Relaxed structures from a DFT study of interstitial O in amorphous In-Zn oxide (In:Zn = 2:1)

They can include metastable forms and reference structures, such as a clean host or a free molecule. Learned potentials proposed many of the starting structures, and made any amorphous part.

A periodic cell (In48O97Zn24), relaxed in r2SCAN:
169
Lattice="13.0828 0 0 0 13.0828 0 0 0 13.0828" pbc="T T T"
In 8.272 7.656 0.041
Zn 9.7 3.734 0.15
O 5.009 11.436 0.273
O 10.526 1.92 0.412
O 6.055 7.959 0.431
O 5.468 1.193 0.628
O 0.34 2.979 0.624
O 0.098 7.859 0.607
O 8.117 12.978 0.836
O 3.058 3.233 0.878
O 3.253 8.894 0.853
O 8.148 9.68 0.911
O 11.034 4.991 0.958
O 0.437 11.052 0.998
O 2.325 0.144 1.098
O 10.337 7.852 1.129
O 10.717 10.773 1.089
O 8.146 2.998 1.183
In 6.103 9.977 1.155
O 5.409 5.301 1.282
Zn 4.24 12.918 1.437
Zn 1.762 1.904 1.59
O 8.034 6.31 1.679
O 1.233 5.37 1.934
In 7.027 1.212 2.038
In 3.387 5.084 2.014
In 7.113 4.41 2.232
Zn 10.15 1.655 2.293
In 12.684 4.083 2.264
Zn 1.829 11.745 2.286
Zn 0.374 7.161 2.406
In 5.865 7.16 2.397
In 9.712 9.456 2.423
In 12.04 11.546 2.423
In 10.074 6.222 2.495
O 3.462 10.884 2.721
O 11.19 3.053 3.135
O 3.886 6.902 3.096
In 3.081 8.827 3.052
O 6.068 9.196 3.101
O 5.087 0.15 3.225
O 11.16 0.145 3.257
O 0.972 2.257 3.391
O 6.34 2.757 3.448
O 12.085 6.031 3.422
O 1.077 8.534 3.542
O 8.638 1.165 3.591
O 8.651 10.89 3.602
O 3.721 3.856 3.732
O 11.406 9.932 3.821
O 0.538 11.972 3.77
O 9.075 4.878 3.863
O 6.399 5.75 3.881
O 9.278 7.888 3.928
Zn 4.675 1.734 4.305
In 12.874 0.84 4.423
In 4.522 11.479 4.362
Zn 0.24 9.989 4.466
In 9.545 12.516 4.492
Zn 2.172 3.131 4.669
In 7.371 9.734 4.748
In 10.422 3.668 4.927
In 8.062 6.425 4.887
In 4.925 4.854 5.042
In 7.524 2.189 5.124
O 3.713 9.355 5.093
Zn 10.546 8.856 5.247
In 12.964 6.124 5.32
O 11.527 1.978 5.641
O 6.089 11.089 5.653
O 1.161 4.337 5.774
O 6.784 7.964 5.803
O 3.154 12.032 5.778
O 5.914 1.197 5.895
O 3.438 2.165 5.883
O 6.377 3.918 6.229
O 10.897 12.241 6.245
O 11.608 4.746 6.274
O 11.572 7.638 6.327
In 4.75 8.011 6.324
O 8.982 9.62 6.277
O 8.402 13.031 6.272
O 0.614 0.742 6.427
O 9.049 2.855 6.366
O 0.498 10.309 6.359
O 4.083 6.057 6.453
O 1.232 7.061 6.521
O 8.704 6.103 6.791
In 2.597 10.27 6.779
In 12.902 3.022 6.934
In 2.628 0.498 7
Zn 12.72 12.026 6.989
In 6.262 12.61 7.076
In 10.188 1.09 7.163
Zn 0.043 8.485 7.217
In 5.16 2.517 7.489
In 2.251 5.468 7.458
In 9.199 11.36 7.509
In 8.23 8.117 7.63
In 7.962 4.271 7.737
In 10.824 6.079 7.746
O 3.702 8.866 7.847
O 4.568 0.474 8.114
O 11.622 2.015 8.412
O 0.987 3.886 8.466
O 3.869 3.888 8.466
O 2.476 11.563 8.473
O 6.976 2.586 8.604
O 7.191 11.643 8.634
O 9.88 4.404 8.745
O 6.499 8.392 8.711
O 10.598 10.054 8.841
O 0.751 8.97 8.892
O 9.733 12.904 8.853
O 12.476 6.154 9.005
O 9.548 7.172 8.999
O 12.681 12.188 8.964
O 1.973 1.089 9.065
O 9.091 9.822 9.05
Zn 2.402 2.897 9.363
O 2.569 6.347 9.417
O 7.316 5.197 9.636
In 13.033 1.092 9.734
In 3.704 8.211 9.794
In 1.066 10.752 9.843
Zn 10.568 3.034 9.909
In 3.512 12.808 9.872
Zn 12.929 4.559 9.973
Zn 6.787 6.989 10.107
In 6.74 10.03 10.115
Zn 8.202 12.873 10.132
In 0.626 7.366 10.222
In 4.079 4.969 10.297
In 11.07 11.632 10.343
Zn 9.179 5.427 10.35
In 7.161 3.142 10.628
In 9.983 8.384 10.577
O 4.712 9.874 10.642
O 12.274 2.948 10.794
O 4.971 6.782 10.827
O 4.571 0.751 11.235
O 2.715 3.534 11.168
O 7.78 8.343 11.163
O 7.494 1.209 11.297
O 9.197 3.558 11.305
O 11.99 8.083 11.303
O 2.167 8.611 11.264
O 2.407 11.647 11.336
O 12.801 10.939 11.4
O 5.451 3.885 11.516
O 7.3 11.509 11.469
O 9.878 12.788 11.56
O 0.1 0.611 11.718
O 0.275 5.63 11.654
O 10.224 10.067 11.706
O 9.69 6.528 11.853
Zn 6.133 13 12.206
In 3.527 10.202 12.344
In 4.279 2.428 12.452
Zn 8.988 1.164 12.574
Zn 12.194 1.99 12.567
Zn 0.975 12.291 12.612
In 11.68 6.535 12.734
In 1.596 4.418 12.755
Zn 4.92 6.498 12.781
In 12.132 9.645 12.877
In 8.98 11.333 12.866
O 3.024 6.016 13.016
Zn 1.988 7.685 13.065

A periodic cell (In48O97Zn24), relaxed in HSE06:
169
Lattice="13.0828 0 0 0 13.0828 0 0 0 13.0828" pbc="T T T"
In 8.272 7.651 0.068
Zn 9.685 3.736 0.157
O 5.021 11.411 0.283
O 10.525 1.931 0.41
O 6.053 7.958 0.456
O 5.475 1.2 0.634
O 0.345 3.002 0.615
O 0.069 7.874 0.605
O 3.223 8.93 0.827
O 8.114 12.976 0.82
O 3.064 3.251 0.864
O 8.148 9.685 0.912
O 11.027 5.01 0.962
O 0.401 11.082 0.989
O 2.336 0.156 1.093
O 10.709 10.758 1.098
O 8.129 3.021 1.2
O 10.304 7.842 1.157
In 6.113 9.966 1.165
O 5.394 5.31 1.299
Zn 4.251 12.913 1.435
Zn 1.77 1.921 1.589
O 8.024 6.296 1.689
O 1.218 5.372 1.944
In 7.048 1.231 2.02
In 3.371 5.111 2.021
In 12.667 4.102 2.238
In 7.079 4.416 2.235
Zn 10.179 1.656 2.303
Zn 1.812 11.762 2.266
Zn 0.354 7.172 2.408
In 5.864 7.161 2.413
In 9.705 9.455 2.431
In 12.024 11.537 2.43
In 10.06 6.218 2.508
O 3.434 10.888 2.736
In 3.064 8.844 3.029
O 11.196 3.076 3.139
O 3.882 6.945 3.06
O 6.093 9.192 3.1
O 5.086 0.123 3.232
O 11.163 0.137 3.269
O 0.981 2.231 3.394
O 12.078 6.039 3.432
O 6.345 2.745 3.461
O 1.078 8.557 3.515
O 8.636 1.156 3.582
O 8.666 10.871 3.633
O 3.703 3.915 3.735
O 11.406 9.926 3.821
O 0.524 11.974 3.759
O 9.095 4.904 3.899
O 6.398 5.751 3.896
O 9.259 7.892 3.939
Zn 4.701 1.681 4.332
In 12.885 0.835 4.425
In 4.509 11.467 4.36
Zn 0.246 9.999 4.464
In 9.542 12.513 4.491
Zn 2.178 3.137 4.658
In 7.366 9.731 4.764
In 10.429 3.668 4.932
In 8.055 6.435 4.901
In 7.537 2.171 5.123
In 4.946 4.817 5.054
O 3.699 9.356 5.088
In 12.939 6.104 5.326
Zn 10.531 8.852 5.251
O 11.547 1.985 5.636
O 6.087 11.098 5.63
O 1.142 4.32 5.774
O 6.759 7.969 5.809
O 3.204 12.03 5.821
O 5.945 1.192 5.927
O 3.457 2.154 5.857
O 6.385 3.903 6.241
O 10.902 12.246 6.241
O 11.595 4.747 6.287
O 11.568 7.632 6.332
In 4.714 7.987 6.278
O 8.967 9.617 6.3
O 8.415 13.016 6.26
O 0.634 0.724 6.414
O 9.057 2.842 6.352
O 4.068 6.038 6.423
O 0.535 10.305 6.359
O 1.218 7.035 6.498
O 8.683 6.117 6.805
In 2.624 10.278 6.798
In 12.897 3.032 6.934
In 2.641 0.514 6.987
Zn 12.73 12.02 6.99
In 10.205 1.079 7.146
In 6.252 12.585 7.072
Zn 0.064 8.479 7.2
In 2.242 5.471 7.442
In 5.194 2.503 7.509
In 9.197 11.367 7.512
In 8.234 8.12 7.645
In 7.974 4.277 7.74
In 10.829 6.091 7.76
O 3.716 8.843 7.834
O 4.568 0.477 8.118
O 11.633 2.008 8.394
O 0.998 3.888 8.449
O 3.899 3.858 8.467
O 2.489 11.551 8.497
O 6.999 2.606 8.612
O 7.191 11.633 8.618
O 9.884 4.417 8.739
O 6.536 8.4 8.742
O 10.577 10.104 8.835
O 9.727 12.919 8.834
O 0.741 8.969 8.891
O 12.483 6.153 9.006
O 9.564 7.187 9.005
O 12.685 12.189 8.97
O 1.966 1.096 9.055
O 9.124 9.821 9.07
Zn 2.408 2.905 9.357
O 2.585 6.327 9.388
O 7.325 5.201 9.64
In 13.031 1.089 9.721
In 3.694 8.187 9.782
In 1.067 10.745 9.836
Zn 10.572 3.041 9.894
In 3.49 12.83 9.872
Zn 12.966 4.564 9.977
Zn 6.778 6.99 10.126
In 6.739 10.024 10.122
Zn 8.206 12.867 10.124
In 0.603 7.378 10.22
In 4.094 4.953 10.275
In 11.081 11.628 10.343
Zn 9.178 5.43 10.355
In 7.175 3.144 10.628
In 9.959 8.379 10.603
O 4.72 9.822 10.647
O 12.28 2.947 10.767
O 4.956 6.759 10.829
O 2.718 3.556 11.164
O 7.78 8.337 11.198
O 2.159 8.582 11.234
O 4.541 0.74 11.255
O 7.502 1.213 11.287
O 9.199 3.56 11.301
O 11.971 8.079 11.306
O 2.411 11.633 11.329
O 12.804 10.918 11.383
O 5.452 3.854 11.491
O 7.299 11.503 11.456
O 9.873 12.761 11.545
O 0.058 0.595 11.696
O 0.277 5.64 11.664
O 10.232 10.066 11.709
O 9.688 6.53 11.868
Zn 6.144 13.013 12.205
In 3.548 10.205 12.326
In 4.285 2.43 12.456
Zn 9.004 1.142 12.563
Zn 12.203 2.01 12.553
Zn 0.972 12.296 12.593
In 11.675 6.543 12.737
In 1.611 4.434 12.754
Zn 4.894 6.522 12.793
In 12.125 9.658 12.871
In 8.975 11.322 12.857
O 3.007 6.034 13.049
Zn 1.968 7.707 13.052

A periodic cell (In48O97Zn24, charge -1, net moment 1 μB), relaxed in r2SCAN:
169
Lattice="13.0828 0 0 0 13.0828 0 0 0 13.0828" pbc="T T T"
Zn 1.964 7.7 0.009
Zn 9.695 3.745 0.139
O 4.95 11.431 0.308
O 10.545 1.954 0.409
O 6.067 7.979 0.412
O 5.492 1.159 0.628
O 0.351 2.989 0.628
O 0.072 7.874 0.6
O 3.064 3.243 0.884
O 11.031 4.995 0.936
O 3.239 8.889 0.885
O 8.181 9.665 0.897
O 0.456 11.067 0.994
O 8.342 13.047 0.99
O 2.349 0.15 1.131
O 10.34 7.835 1.097
In 6.143 10.001 1.095
O 10.743 10.755 1.07
O 8.146 2.999 1.18
O 5.393 5.333 1.256
Zn 4.253 12.909 1.479
Zn 1.77 1.913 1.598
O 8.034 6.301 1.623
O 1.217 5.386 1.917
In 3.375 5.119 2.002
In 7.046 1.195 2.052
In 7.075 4.416 2.174
Zn 10.131 1.611 2.277
In 12.667 4.091 2.254
Zn 1.841 11.737 2.302
Zn 0.359 7.18 2.402
In 5.904 7.196 2.387
In 9.729 9.43 2.4
In 12.045 11.534 2.418
In 10.059 6.198 2.466
O 3.444 10.864 2.799
O 11.213 3.002 3.136
O 3.936 6.904 3.112
In 3.126 8.813 3.127
O 6.096 9.248 3.068
O 5.167 0.082 3.242
O 11.136 0.117 3.259
O 0.979 2.251 3.396
O 6.284 2.749 3.39
O 12.083 6.017 3.416
O 1.108 8.514 3.565
O 8.685 10.882 3.586
O 8.64 1.204 3.671
O 3.683 3.974 3.743
O 6.426 5.745 3.839
O 11.44 9.878 3.772
O 0.525 11.976 3.773
O 9.075 4.83 3.856
O 9.319 7.823 3.865
In 12.853 0.846 4.41
Zn 4.732 1.629 4.35
In 4.578 11.416 4.412
Zn 0.253 9.983 4.458
In 9.524 12.517 4.52
Zn 2.198 3.131 4.654
In 7.396 9.755 4.747
In 10.424 3.619 4.925
In 8.083 6.405 4.869
In 4.884 4.997 5.023
In 7.495 2.36 5.072
Zn 10.585 8.771 5.181
O 3.837 9.322 5.181
In 12.974 6.081 5.319
O 11.503 1.935 5.662
O 6.824 7.963 5.73
O 6.133 11.075 5.745
O 3.126 12.035 5.721
O 3.49 2.143 5.817
O 1.17 4.304 5.79
O 6.033 1.197 5.915
O 6.353 3.972 6.191
O 9.061 9.529 6.203
O 10.989 12.221 6.23
O 11.602 4.714 6.27
O 11.604 7.598 6.301
O 0.639 0.782 6.412
O 9.038 2.82 6.386
O 0.513 10.301 6.35
O 8.474 12.803 6.388
O 4.107 6.116 6.522
O 1.225 7.035 6.524
In 4.894 8.056 6.613
In 2.612 10.268 6.744
O 8.7 6.075 6.774
In 12.891 2.995 6.943
In 2.647 0.499 6.974
Zn 12.803 12.05 6.99
In 6.387 12.631 7.146
In 10.16 1.022 7.193
Zn 0.056 8.474 7.214
In 5.163 2.535 7.452
In 2.263 5.475 7.473
In 9.519 11.146 7.528
In 8.142 8.128 7.612
In 7.962 4.274 7.736
In 10.809 6.088 7.723
O 3.535 8.852 7.917
O 4.533 0.54 8.055
O 11.584 1.992 8.427
O 2.484 11.582 8.435
O 0.97 3.873 8.475
O 3.857 3.891 8.454
O 6.231 8.152 8.495
O 6.969 2.593 8.594
O 9.88 4.427 8.749
O 9.512 7.201 8.945
O 0.682 8.992 8.909
O 8.538 9.844 8.921
O 10.872 10.039 8.86
O 9.704 12.806 8.866
O 12.453 6.166 8.996
O 6.727 11.949 9.031
O 12.712 12.24 8.962
O 1.98 1.088 9.062
Zn 2.404 2.89 9.36
O 2.538 6.328 9.448
O 7.308 5.184 9.631
In 13.056 1.125 9.748
In 3.688 8.188 9.84
In 1.07 10.78 9.819
In 3.571 12.801 9.816
Zn 10.563 3.049 9.908
Zn 12.922 4.578 9.967
Zn 6.724 6.977 10.043
In 6.746 10.088 10.143
Zn 8.143 12.873 10.146
In 0.589 7.386 10.228
In 4.062 4.949 10.304
Zn 9.168 5.473 10.328
In 11.075 11.671 10.341
In 9.957 8.554 10.387
In 7.16 3.141 10.624
O 4.742 9.806 10.699
O 12.275 2.961 10.791
O 4.949 6.75 10.846
O 7.721 8.328 11.074
O 4.542 0.758 11.235
O 2.697 3.528 11.175
O 7.483 1.219 11.342
O 9.193 3.571 11.297
O 11.941 8.119 11.272
O 2.139 8.615 11.283
O 2.432 11.645 11.303
O 12.808 10.973 11.398
O 5.44 3.858 11.511
O 9.859 12.822 11.55
O 0.131 0.635 11.733
O 0.245 5.648 11.654
O 10.184 10.109 11.678
O 7.258 11.469 11.679
O 9.669 6.576 11.801
Zn 6.075 12.987 12.164
In 3.505 10.191 12.361
In 4.273 2.417 12.47
Zn 8.996 1.193 12.581
Zn 12.205 2.004 12.568
Zn 0.996 12.29 12.597
In 11.627 6.572 12.7
In 1.582 4.438 12.753
Zn 4.904 6.53 12.786
In 12.125 9.65 12.839
In 9.008 11.379 12.907
O 3.005 6.032 13.017
In 8.28 7.67 13.049

A periodic cell (In48O97Zn24, charge -1, net moment 1 μB), relaxed in HSE06:
169
Lattice="13.0828 0 0 0 13.0828 0 0 0 13.0828" pbc="T T T"
Zn 1.955 7.73 0.002
Zn 9.679 3.747 0.144
O 4.98 11.409 0.314
O 10.542 1.964 0.413
O 6.07 7.97 0.432
O 5.497 1.172 0.632
O 0.354 3.013 0.624
O 0.05 7.892 0.599
O 3.069 3.258 0.871
O 11.021 5.017 0.939
O 3.224 8.934 0.859
O 8.177 9.669 0.889
O 0.421 11.095 0.988
O 8.302 13.035 0.958
O 2.363 0.157 1.131
O 10.314 7.829 1.117
In 6.146 9.98 1.113
O 10.732 10.745 1.073
O 8.133 3.018 1.2
O 5.385 5.33 1.271
Zn 4.269 12.904 1.471
Zn 1.776 1.925 1.598
O 8.025 6.291 1.631
O 1.207 5.388 1.926
In 7.062 1.214 2.037
In 3.365 5.139 2.009
In 12.647 4.12 2.225
In 7.052 4.419 2.183
Zn 10.164 1.623 2.293
Zn 1.828 11.747 2.283
Zn 0.348 7.192 2.405
In 5.907 7.188 2.398
In 9.722 9.431 2.4
In 12.029 11.527 2.423
In 10.047 6.203 2.477
O 3.423 10.863 2.819
O 11.231 3.027 3.146
O 3.934 6.941 3.064
In 3.121 8.825 3.121
O 6.123 9.231 3.068
O 5.162 0.061 3.246
O 11.141 0.111 3.273
O 1.002 2.211 3.405
O 6.298 2.738 3.405
O 12.082 6.027 3.424
O 1.117 8.534 3.544
O 8.701 10.867 3.608
O 8.64 1.191 3.663
O 3.67 4.027 3.755
O 11.44 9.874 3.77
O 0.513 11.973 3.762
O 9.101 4.855 3.884
O 6.428 5.745 3.855
O 9.307 7.829 3.87
In 12.87 0.837 4.415
Zn 4.753 1.59 4.369
In 4.567 11.409 4.411
Zn 0.259 9.992 4.455
In 9.524 12.513 4.52
Zn 2.204 3.134 4.649
In 7.398 9.751 4.752
In 10.432 3.618 4.933
In 8.085 6.414 4.878
In 4.909 4.965 5.043
In 7.505 2.334 5.079
Zn 10.574 8.771 5.186
O 3.842 9.322 5.192
In 12.952 6.058 5.326
O 11.523 1.937 5.659
O 6.823 7.968 5.731
O 6.142 11.09 5.709
O 3.504 2.136 5.807
O 1.152 4.287 5.79
O 3.171 12.034 5.763
O 6.047 1.193 5.939
O 6.361 3.949 6.199
O 9.051 9.532 6.221
O 10.981 12.215 6.24
O 11.592 4.711 6.283
O 11.602 7.59 6.304
O 0.652 0.761 6.407
O 9.046 2.806 6.372
O 0.547 10.294 6.35
O 8.48 12.804 6.378
O 4.107 6.108 6.504
O 1.215 7.004 6.505
In 4.894 8.043 6.61
O 8.687 6.08 6.781
In 2.637 10.276 6.763
In 12.888 2.999 6.944
In 2.655 0.513 6.967
Zn 12.805 12.037 6.994
In 6.379 12.613 7.129
In 10.18 1.007 7.182
Zn 0.083 8.461 7.2
In 5.182 2.524 7.471
In 2.262 5.476 7.46
In 9.485 11.156 7.535
In 8.148 8.128 7.622
In 7.972 4.278 7.737
In 10.813 6.095 7.734
O 3.551 8.848 7.919
O 4.52 0.551 8.067
O 11.591 1.983 8.414
O 0.972 3.882 8.459
O 3.871 3.873 8.452
O 6.244 8.136 8.478
O 2.482 11.581 8.456
O 6.98 2.615 8.597
O 9.88 4.435 8.743
O 9.522 7.207 8.948
O 0.672 8.99 8.911
O 8.558 9.827 8.937
O 10.853 10.049 8.859
O 9.708 12.806 8.858
O 12.449 6.169 9.008
O 6.752 11.92 8.982
O 12.706 12.232 8.972
O 1.96 1.102 9.06
Zn 2.397 2.905 9.357
O 2.549 6.312 9.423
O 7.314 5.187 9.632
In 13.043 1.117 9.742
In 3.675 8.169 9.836
In 1.067 10.769 9.816
In 3.53 12.835 9.821
Zn 10.563 3.059 9.899
Zn 12.952 4.585 9.975
Zn 6.705 6.98 10.043
In 6.754 10.084 10.131
Zn 8.137 12.863 10.135
In 0.565 7.398 10.23
In 4.068 4.937 10.285
Zn 9.162 5.481 10.33
In 11.077 11.668 10.345
In 9.929 8.545 10.409
In 7.17 3.149 10.62
O 4.761 9.759 10.698
O 12.274 2.96 10.77
O 4.932 6.729 10.847
O 7.715 8.321 11.089
O 2.695 3.552 11.173
O 4.511 0.744 11.258
O 7.493 1.228 11.323
O 9.188 3.581 11.295
O 11.924 8.121 11.28
O 2.132 8.593 11.258
O 2.432 11.627 11.298
O 12.806 10.958 11.384
O 5.435 3.832 11.483
O 7.273 11.483 11.633
O 9.871 12.806 11.552
O 0.103 0.628 11.719
O 0.244 5.659 11.668
O 10.187 10.11 11.674
O 9.665 6.586 11.813
Zn 6.092 13.005 12.163
In 3.538 10.198 12.338
In 4.277 2.421 12.471
Zn 9.008 1.174 12.573
Zn 12.211 2.024 12.56
Zn 0.989 12.289 12.581
In 11.62 6.588 12.706
In 1.593 4.456 12.757
Zn 4.886 6.543 12.796
In 12.115 9.664 12.834
In 8.999 11.37 12.891
O 2.992 6.05 13.05
In 8.275 7.665 13.064

A periodic cell (In48O97Zn24, charge -1, net moment 1 μB), relaxed in HSE06:
169
Lattice="13.0828 0 0 0 13.0828 0 0 0 13.0828" pbc="T T T"
Zn 1.935 7.735 0.016
Zn 9.628 3.996 0.077
O 10.513 2.097 0.407
O 4.98 11.416 0.366
O 6.08 7.976 0.462
O 0.352 3.001 0.615
O 0.01 7.877 0.568
O 5.496 1.145 0.681
O 8.445 0.156 0.87
O 3.069 3.259 0.886
O 3.213 8.917 0.885
O 8.188 9.712 0.877
O 0.401 11.103 1.037
O 8.084 3.153 1.095
O 11.116 5.022 1.065
O 10.272 7.826 1.056
In 6.167 9.974 1.136
O 10.707 10.736 1.081
O 2.348 0.162 1.156
O 5.364 5.363 1.305
Zn 1.774 1.93 1.613
Zn 4.245 12.902 1.559
O 8.023 6.347 1.728
O 1.204 5.383 1.923
In 7.137 1.355 1.962
In 3.35 5.134 2.037
In 7.051 4.484 2.219
Zn 10.192 1.595 2.269
In 12.693 4.061 2.295
Zn 1.795 11.758 2.319
Zn 0.325 7.179 2.392
In 5.872 7.213 2.445
In 9.671 9.425 2.414
In 10.077 6.202 2.525
In 12.013 11.505 2.455
O 3.381 10.861 2.857
O 3.894 6.949 3.091
O 6.114 9.242 3.095
O 11.206 3.007 3.164
In 3.076 8.829 3.158
O 5.026 0.064 3.34
O 11.121 0.093 3.277
O 0.938 2.281 3.372
O 6.332 2.762 3.397
O 12.095 6.039 3.456
O 1.065 8.54 3.535
O 8.63 1.182 3.645
O 8.654 10.869 3.628
O 3.654 3.971 3.751
O 11.392 9.87 3.788
O 0.488 11.975 3.818
O 9.087 4.851 3.918
O 6.389 5.753 3.895
O 9.329 7.813 3.883
Zn 4.756 1.656 4.363
In 12.867 0.836 4.454
Zn 0.215 9.98 4.495
In 4.46 11.437 4.494
In 9.522 12.491 4.553
Zn 2.163 3.095 4.708
In 7.338 9.786 4.803
In 10.412 3.582 4.95
In 8.065 6.418 4.891
In 7.516 2.31 5.089
In 4.882 4.902 5.061
Zn 10.531 8.777 5.232
O 3.772 9.335 5.234
In 12.965 6.073 5.335
O 11.454 1.869 5.666
O 6.773 7.963 5.732
O 1.171 4.369 5.78
O 6.057 11.091 5.774
O 3.025 12.04 5.831
O 6.054 1.192 5.949
O 3.598 2.243 5.853
O 0.879 1.312 6.212
O 6.381 3.95 6.213
O 11.586 4.689 6.283
O 11.569 7.571 6.326
O 8.984 9.501 6.261
O 10.936 12.136 6.277
O 9.034 2.802 6.41
O 0.477 10.158 6.406
O 8.443 12.773 6.394
O 4.071 6.069 6.493
O 1.224 7.018 6.526
In 4.828 8.002 6.612
O 8.667 6.075 6.812
In 2.566 10.267 6.841
In 12.914 3.026 6.919
In 2.651 0.603 6.962
In 10.215 0.954 7.189
In 6.355 12.631 7.168
Zn 0.064 8.357 7.289
Zn 12.304 11.282 7.421
In 5.179 2.541 7.467
In 2.252 5.48 7.479
In 8.038 8.066 7.633
In 9.339 11.133 7.63
In 10.803 6.078 7.722
In 7.981 4.248 7.755
O 3.516 8.819 7.945
O 4.508 0.552 8.069
O 11.616 1.984 8.406
O 0.99 3.897 8.469
O 3.902 3.881 8.508
O 6.142 7.933 8.476
O 6.97 2.59 8.611
O 2.531 11.49 8.579
O 10.989 10.292 8.722
O 9.876 4.459 8.828
O 8.348 9.755 8.932
O 9.665 12.858 8.878
O 12.454 6.185 8.982
O 9.551 7.231 8.983
O 0.637 8.976 8.979
O 6.729 11.958 9.044
O 1.989 1.101 9.066
O 12.798 12.269 9.055
Zn 2.415 2.915 9.357
O 2.532 6.309 9.463
In -0.001 1.161 9.744
O 7.359 5.149 9.69
In 3.542 12.826 9.832
Zn 10.566 2.985 9.855
In 3.673 8.151 9.858
In 1.115 10.724 9.929
Zn 12.948 4.596 9.953
Zn 6.681 6.942 10.104
In 10.033 8.861 10.1
In 6.738 10.087 10.213
Zn 8.123 12.877 10.155
In 4.025 4.943 10.345
Zn 9.186 5.674 10.274
In 0.52 7.391 10.284
In 11.148 11.79 10.371
In 7.116 3.152 10.604
O 12.287 2.979 10.764
O 4.777 9.723 10.765
O 4.917 6.721 10.902
O 7.846 8.185 11.126
O 2.67 3.525 11.201
O 4.532 0.738 11.274
O 9.171 3.053 11.288
O 11.732 8.036 11.27
O 2.115 8.625 11.273
O 7.386 1.188 11.383
O 12.81 10.893 11.446
O 2.442 11.663 11.39
O 5.416 3.818 11.515
O 9.835 12.887 11.54
O 10.18 10.214 11.604
O 13.034 0.563 11.715
O 0.223 5.667 11.664
O 7.261 11.472 11.705
O 9.543 5.89 12.126
Zn 6.015 12.921 12.241
Zn 9.043 1.382 12.445
In 3.526 10.204 12.394
In 4.267 2.404 12.504
Zn 12.189 2.055 12.553
Zn 0.933 12.288 12.618
In 11.57 6.513 12.719
In 1.574 4.46 12.776
Zn 4.862 6.577 12.847
In 12.023 9.609 12.838
In 9.028 11.44 12.901
O 2.968 6.054 13.046
In 8.301 7.594 13.079
